Ba2InGaO4F2 (I4/mmm)

Ba2InGaO4F2 was built from BaGaO2F (P4/mmm; itself a randomly generated crystal) by replacing 50% of the Ga by Sc in an ordered pattern, then replacing Sc by In.

We optimised the atoms and lattice with plane-wave LDA in Quantum ESPRESSO, keeping the symmetry. We then ran the hybrid HSE06 (VASP) on the result. For comparison we relaxed it with the machine-learned potential CHGNet 0.3.0 and r2SCAN (VASP).

Computing times, on virtual CPUs of a shared server
Method | k-points | One run
LDA (Quantum ESPRESSO) | 8×8×8 | 1.9 min on 8 CPUs
r2SCAN (VASP) | 8×8×8 | not given
HSE06 (VASP) | 4×4×4 | not given
CHGNet 0.3.0 | n/a | under 1 s on 1 CPU
One run is the wall time to compute the 10-atom cell from scratch, at fixed geometry with those k-points, plus any analysis of its bands, orbitals and charges, which differs between methods.

data_Ba2InGaO4F2
_symmetry_space_group_name_H-M 'I4/mmm'
_symmetry_Int_Tables_number 139
_cell_length_a 5.682
_cell_length_b 5.682
_cell_length_c 8.331
_cell_angle_alpha 90
_cell_angle_beta 90
_cell_angle_gamma 90
loop_
_atom_site_label
_atom_site_fract_x
_atom_site_fract_y
_atom_site_fract_z
O1 0.2597 0.2597 0
F1 0 0 0.2578
In1 0 0 0
Ga1 0 0 0.5
Ba1 0 0.5 0.25

In has 2 F at 2.15 and 4 O at 2.09 Å; Ga has 2 F at 2.02 and 4 O at 1.93 Å.

At 0 K, CHGNet 0.3.0 finds it unstable, with imaginary vibration at the zone centre (down to 108i cm⁻¹).

Property | Method and value
Band gap (eV) | LDA gives 1.40, HSE06 gives 3.31, r2SCAN gives 1.84
Formation energy (eV/atom) | LDA gives −2.769
Volume per atom (Å³) | LDA gives 13.45, CHGNet 0.3.0 gives 14.74, r2SCAN gives 14.06
Harmonic-mean electron mass (m_e) | LDA gives 0.267

In LDA the gap is direct; the valence edge is mainly O p. Local-orbital PBE in the program SIESTA disagrees on the band gap, giving 0.55 eV.